Relaxed structures: Fm-3m Ni(111) on Pnma TiSi(001)

9 cells of Ni(111) on 2 of TiSi(001), with [1-10] along [010]; the film is strained by +2.0% and −1.4% in the plane and −0.3% along its normal. The learned potential PET-MAD placed the film on the substrate, for up to three pairs of terminations. DFT then relaxed up to 6 Å on each side of the interface, with the rest of the substrate held and the rest of the film rigid, and the same atoms of each slab alone.

The interface (Ni54Si20Ti20), relaxed in r2SCAN+rVV10:
94
Lattice="-7.2539 0 0 -3.6269 -6.4998 0 0 0 35.84" pbc="T T F"
Si -8.162 -6.284 6.535
Si -4.535 -6.284 6.535
Ti -6.35 -4.592 6.633
Ti -2.723 -4.592 6.633
Si -8.163 -2.946 7.46
Si -4.536 -2.946 7.46
Ti -6.349 -1.117 7.695
Ti -2.722 -1.117 7.695
Ti -8.162 -5.337 8.983
Ti -4.535 -5.337 8.983
Si -6.348 -3.519 9.018
Si -2.721 -3.519 9.018
Ti -8.161 -2.097 10.143
Ti -4.534 -2.097 10.143
Si -6.348 -0.286 10.094
Si -2.721 -0.286 10.094
Ti -6.347 -4.393 11.431
Ti -2.72 -4.393 11.431
Si -8.161 -6.214 11.513
Si -4.534 -6.214 11.513
Si -8.161 -2.964 12.563
Si -4.534 -2.964 12.563
Ti -6.347 -1.153 12.63
Ti -2.718 -1.153 12.63
Ti -8.158 -5.356 13.926
Ti -4.531 -5.356 13.928
Si -6.345 -3.544 14.017
Si -2.717 -3.543 14.017
Si -6.342 -0.276 15.038
Si -2.717 -0.276 15.039
Ti -8.157 -2.114 15.148
Ti -4.53 -2.115 15.14
Ti -6.396 -4.439 16.428
Ti -2.659 -4.44 16.425
Si -8.155 -6.204 16.619
Si -4.528 -6.226 16.596
Ti -6.272 -1.291 17.424
Ti -2.781 -1.291 17.427
Si -4.526 -3.199 17.541
Si -8.154 -2.974 17.593
Ni -4.516 -6.387 19.001
Ni -5.731 -4.216 19.224
Ni -3.299 -4.21 19.217
Ni -9.351 -6.358 19.306
Ni -6.933 -6.36 19.312
Ni -8.14 -4.319 19.338
Ni -4.516 -1.977 19.398
Ni -6.969 -2.103 19.468
Ni -2.063 -2.102 19.47
Ni -5.707 -5.667 21.254
Ni -3.318 -5.666 21.251
Ni -4.513 -3.504 21.309
Ni -8.14 -5.697 21.37
Ni -2.099 -3.55 21.363
Ni -6.926 -3.55 21.363
Ni -5.73 -1.321 21.377
Ni -3.298 -1.322 21.379
Ni -0.887 -1.297 21.372
Ni -9.354 -4.944 23.337
Ni -6.923 -4.944 23.337
Ni -4.511 -4.938 23.299
Ni -8.139 -2.765 23.331
Ni -5.721 -2.769 23.329
Ni -3.303 -2.77 23.329
Ni -6.933 -0.585 23.339
Ni -2.091 -0.584 23.339
Ni -4.513 -0.607 23.357
Ni -9.346 -6.35 25.331
Ni -6.928 -6.35 25.331
Ni -4.51 -6.35 25.331
Ni -8.137 -4.184 25.331
Ni -5.719 -4.184 25.331
Ni -3.301 -4.184 25.331
Ni -6.928 -2.017 25.331
Ni -4.51 -2.017 25.331
Ni -2.092 -2.017 25.331
Ni -8.137 -5.628 27.328
Ni -5.719 -5.628 27.328
Ni -3.301 -5.628 27.328
Ni -6.928 -3.461 27.328
Ni -4.51 -3.461 27.328
Ni -2.092 -3.461 27.328
Ni -5.719 -1.295 27.328
Ni -3.301 -1.295 27.328
Ni -0.883 -1.295 27.328
Ni -9.346 -4.906 29.324
Ni -6.928 -4.906 29.324
Ni -4.51 -4.906 29.324
Ni -8.137 -2.739 29.324
Ni -5.719 -2.739 29.324
Ni -3.301 -2.739 29.324
Ni -6.928 -0.573 29.324
Ni -4.51 -0.573 29.324
Ni -2.092 -0.573 29.324

The strained slab of Fm-3m Ni(111) alone (Ni54), relaxed in r2SCAN+rVV10:
54
Lattice="-7.2539 0 0 -3.6269 -6.4998 0 0 0 23.04" pbc="T T F"
Ni -9.355 -6.417 6.54
Ni -6.937 -6.417 6.54
Ni -4.519 -6.417 6.54
Ni -8.146 -4.25 6.54
Ni -5.728 -4.25 6.54
Ni -3.31 -4.25 6.54
Ni -6.937 -2.083 6.54
Ni -4.519 -2.083 6.54
Ni -2.101 -2.083 6.54
Ni -8.147 -5.688 8.519
Ni -5.729 -5.688 8.519
Ni -3.311 -5.688 8.519
Ni -6.938 -3.522 8.519
Ni -4.52 -3.522 8.519
Ni -2.102 -3.522 8.519
Ni -5.729 -1.355 8.519
Ni -3.311 -1.355 8.519
Ni -0.893 -1.355 8.519
Ni -9.353 -4.958 10.515
Ni -6.936 -4.958 10.515
Ni -4.518 -4.958 10.515
Ni -8.145 -2.792 10.515
Ni -5.726 -2.792 10.515
Ni -3.309 -2.792 10.515
Ni -6.935 -0.625 10.515
Ni -4.518 -0.625 10.515
Ni -2.1 -0.625 10.515
Ni -9.354 -6.401 12.518
Ni -6.936 -6.401 12.518
Ni -4.518 -6.401 12.518
Ni -8.145 -4.235 12.518
Ni -5.727 -4.235 12.518
Ni -3.309 -4.235 12.518
Ni -6.936 -2.068 12.518
Ni -4.518 -2.068 12.518
Ni -2.1 -2.068 12.518
Ni -8.145 -5.679 14.515
Ni -5.727 -5.679 14.515
Ni -3.309 -5.679 14.515
Ni -6.936 -3.513 14.515
Ni -4.518 -3.513 14.515
Ni -2.1 -3.513 14.515
Ni -5.727 -1.346 14.515
Ni -3.309 -1.346 14.515
Ni -0.891 -1.346 14.515
Ni -9.354 -4.957 16.511
Ni -6.936 -4.957 16.511
Ni -4.518 -4.957 16.511
Ni -8.145 -2.79 16.511
Ni -5.727 -2.79 16.511
Ni -3.309 -2.79 16.511
Ni -6.936 -0.624 16.511
Ni -4.518 -0.624 16.511
Ni -2.1 -0.624 16.511
